Relaxed crystal structures

SnOF2 (Pnma), relaxed in r2SCAN+rVV10:
{"group": "Pnma", "cell": {"a": 5.674, "b": 7.183, "c": 5.409}, "sites": [["Sn", "4a", 0, 0, 0], ["O", "4c", 0.9666, 0.25, 0.1206], ["F", "8d", 0.1914, 0.9372, 0.3149]]}

BaSn2OF4 (I4/mmm), relaxed in r2SCAN+rVV10:
{"group": "I4/mmm", "cell": {"a": 4.578, "c": 13.024}, "sites": [["Ba", "2b", 0, 0, 0.5], ["Sn", "4e", 0, 0, 0.1559], ["O", "2a", 0, 0, 0], ["F", "8g", 0, 0.5, 0.1198]]}

SnF2 (P4/mbm), relaxed in r2SCAN+rVV10:
{"group": "P4/mbm", "cell": {"a": 5.917, "c": 2.828}, "sites": [["Sn", "2a", 0, 0, 0], ["F", "4g", 0.1922, 0.6922, 0]]}

Li2SnF4 (Immm), relaxed in r2SCAN+rVV10:
{"group": "Immm", "cell": {"a": 9.187, "b": 6.874, "c": 2.888}, "sites": [["Sn", "2a", 0, 0, 0], ["F", "4e", 0.2352, 0, 0], ["F", "4g", 0, 0.3104, 0], ["Li", "4f", 0.144, 0.5, 0]]}

Li2SnF4 (C2/m), relaxed in r2SCAN+rVV10:
{"group": "C2/m", "cell": {"a": 11.204, "b": 2.814, "c": 5.705, "beta": 108.05}, "sites": [["Li", "4i", 0.3297, 0, 0.3941], ["Sn", "2a", 0, 0, 0], ["F", "4i", 0.1229, 0, 0.779], ["F", "4i", 0.1538, 0, 0.3417]]}

Be2SnF6 (Cmmm), relaxed in r2SCAN+rVV10:
{"group": "Cmmm", "cell": {"a": 5.685, "b": 13.579, "c": 2.735}, "sites": [["Sn", "2a", 0, 0, 0], ["F", "8p", 0.2766, 0.1075, 0], ["Be", "4i", 0, 0.3272, 0], ["F", "4j", 0, 0.269, 0.5]]}

BeSnF4 (C2/c), relaxed in r2SCAN+rVV10:
{"group": "C2/c", "cell": {"a": 6.964, "b": 8.716, "c": 5.584, "beta": 108.8}, "sites": [["Sn", "4a", 0, 0, 0], ["Be", "4e", 0, 0.3485, 0.25], ["F", "8f", 0.06, 0.2422, 0.0606], ["F", "8f", 0.1819, 0.449, 0.397]]}

AlSnF5 (Imma), relaxed in r2SCAN+rVV10:
{"group": "Imma", "cell": {"a": 7.07, "b": 5.589, "c": 11.192}, "sites": [["Sn", "4a", 0, 0, 0], ["Al", "4c", 0.25, 0.25, 0.25], ["F", "4e", 0, 0.25, 0.284], ["F", "16j", 0.2112, 0.0223, 0.1382]]}

LiBeSnF5 (C2/m), relaxed in r2SCAN+rVV10:
{"group": "C2/m", "cell": {"a": 23.921, "b": 2.768, "c": 5.741, "beta": 95.32}, "sites": [["Sn", "4i", 0.14, 0, 0.3095], ["Li", "4i", 0.2873, 0, 0.1643], ["Be", "4i", 0.0441, 0, 0.763], ["F", "4i", 0.1953, 0, 0.6182], ["F", "4i", 0.2077, 0, 0.087], ["F", "4i", 0.0906, 0, 0.9696], ["F", "4i", 0.0718, 0, 0.5299], ["F", "4i", 0.5119, 0, 0.7726]]}

Li2SnF4 (C2/m), relaxed in r2SCAN:
{"group": "C2/m", "cell": {"a": 11.309, "b": 2.825, "c": 5.709, "beta": 107.99}, "sites": [["Li", "4i", 0.3298, 0, 0.3946], ["Sn", "2a", 0, 0, 0], ["F", "4i", 0.1205, 0, 0.7755], ["F", "4i", 0.1545, 0, 0.3394]]}
